Relaxed structures from a DFT study of the aqueous cleavage of the Hf-O bond of Hf(OH)3-OSi(OH)3 (a cluster model of a silicate of Hf) by HF with H3O⁺; 3 further explicit waters, its parts already together

They can include metastable forms and fragments. Learned potentials proposed many of the starting structures.

The reactants' complex (1 F, 16 H, 1 Hf, 11 O and 1 Si atoms, charge +1, singlet), relaxed in B3LYP-D4 in a continuum of water:
30
pbc="F F F"
O 2.564 1.249 1.561
Si 1.273 1.81 0.698
O 1.584 1.867 -0.909
O 0.917 3.364 1.067
O 0.077 0.776 1.025
Hf -1.17 -0.713 0.627
O -2.37 -0.7 2.167
O -2.364 0.651 -0.601
O 0.326 -2.105 1.377
F 2.07 -0.527 -1.692
O -2.406 -2.451 -0.083
O -0.91 2.096 -2.192
O -0.271 -1.227 -1.342
O 2.707 -1.475 0.676
H 3.388 1.76 1.552
H 1.84 0.977 -1.301
H 0.661 3.58 1.976
H -3.158 -1.061 2.588
H -3.167 0.338 -1.049
H 0.179 -3.062 1.311
H 2.858 -0.631 1.149
H -2.249 -2.986 -0.878
H -1.849 1.246 -1.249
H -3.164 -2.828 0.39
H -1.164 3.031 -2.24
H 0 2.091 -1.812
H 1.306 -1.907 1.117
H -0.781 -1.024 -2.142
H 2.564 -1.189 -0.266
H 0.709 -0.952 -1.525

The products' complex (1 F, 16 H, 1 Hf, 11 O and 1 Si atoms, charge +1, singlet), relaxed in B3LYP-D4 in a continuum of water:
30
pbc="F F F"
O 1.803 -3.822 3.014
Si 1.445 -2.469 2.176
O 2.747 -1.917 1.375
O 0.862 -1.433 3.288
O 0.308 -2.749 0.995
Hf 0.572 1.39 0.325
O -0.021 0.869 2.178
O 0.667 1.868 -1.88
O -0.172 -0.529 -0.487
F 1.106 3.27 0.602
O -1.561 2.116 -0.021
O -2.993 1.31 -2.163
O 2.411 0.58 0.464
O -0.782 -0.031 -3.043
H 2.174 -4.586 2.548
H 2.681 -0.995 0.996
H 0.527 -0.562 2.938
H -0.901 1.049 2.541
H 0.203 1.239 -2.5
H -0.384 -0.643 -1.445
H -1.682 0.355 -2.926
H -2.103 1.829 -0.807
H 0.461 2.769 -2.176
H -2.162 2.144 0.74
H -3.319 2.047 -2.705
H -0.548 -3.117 1.269
H -0.027 -1.404 -0.042
H 3.231 1.083 0.582
H -3.785 0.799 -1.929
H -0.758 -0.461 -3.911

An intermediate (1 F, 16 H, 1 Hf, 11 O and 1 Si atoms, charge +1, singlet), relaxed in B3LYP-D4 in a continuum of water:
30
pbc="F F F"
O 0.014 -1.945 2.524
Si 0.038 -0.335 2.827
O -0.666 -0.101 4.288
O 1.589 0.225 2.968
O -0.623 0.515 1.637
Hf -1.388 1.061 -0.129
O -3.294 0.646 0.108
O -1.846 1.527 -2.306
O 0.669 1.216 -0.952
F -1.444 3.006 0.253
O -1.111 -1.046 -0.904
O 0.436 1.053 -3.661
O 1.098 -2.217 -0.018
O 2.62 0.029 0.405
H 0.373 -2.212 1.647
H -1.554 -0.456 4.444
H 2.154 -0.159 3.657
H -4.052 0.125 -0.182
H -1.128 1.367 -2.973
H 1.441 0.799 -0.472
H -0.278 -1.533 -0.636
H 3.547 0.26 0.242
H 1.815 -1.542 0.02
H -1.851 -1.657 -0.762
H 0.819 1.713 -4.261
H 0.549 0.199 -4.108
H 0.811 1.122 -1.924
H 1.48 -3.011 -0.424
H -2.67 1.17 -2.673
H 2.452 0.179 1.364

An intermediate (1 F, 16 H, 1 Hf, 11 O and 1 Si atoms, charge +1, singlet), relaxed in B3LYP-D4 in a continuum of water:
30
pbc="F F F"
O 2.106 -2.062 1.917
Si 1.671 -1.505 0.447
O 2.929 -1.024 -0.453
O 0.811 -2.723 -0.19
O 0.688 -0.146 0.589
Hf 0.667 1.928 -0.374
O -1.567 1.742 -0.15
O 0.743 2.873 1.317
O 0.225 0.668 -2.178
F 0.442 3.481 -1.575
O 2.642 1.584 -0.718
O -1.339 -0.725 2.19
O -2.731 -0.648 -0.165
O -0.969 -1.668 -1.931
H 2.784 -1.582 2.417
H 2.97 -0.037 -0.628
H 0.159 -2.474 -0.894
H -1.964 2.219 0.596
H 0.643 3.301 2.171
H 0.101 1.063 -3.055
H 3.33 2.042 -0.212
H -1.33 -2.123 -2.707
H -2.419 -0.855 0.746
H -0.093 -0.288 1.207
H -1.173 -1.516 2.728
H -1.59 -0.031 2.821
H -0.24 -0.222 -2.172
H -3.697 -0.731 -0.156
H -2.06 0.874 -0.229
H -1.738 -1.415 -1.36
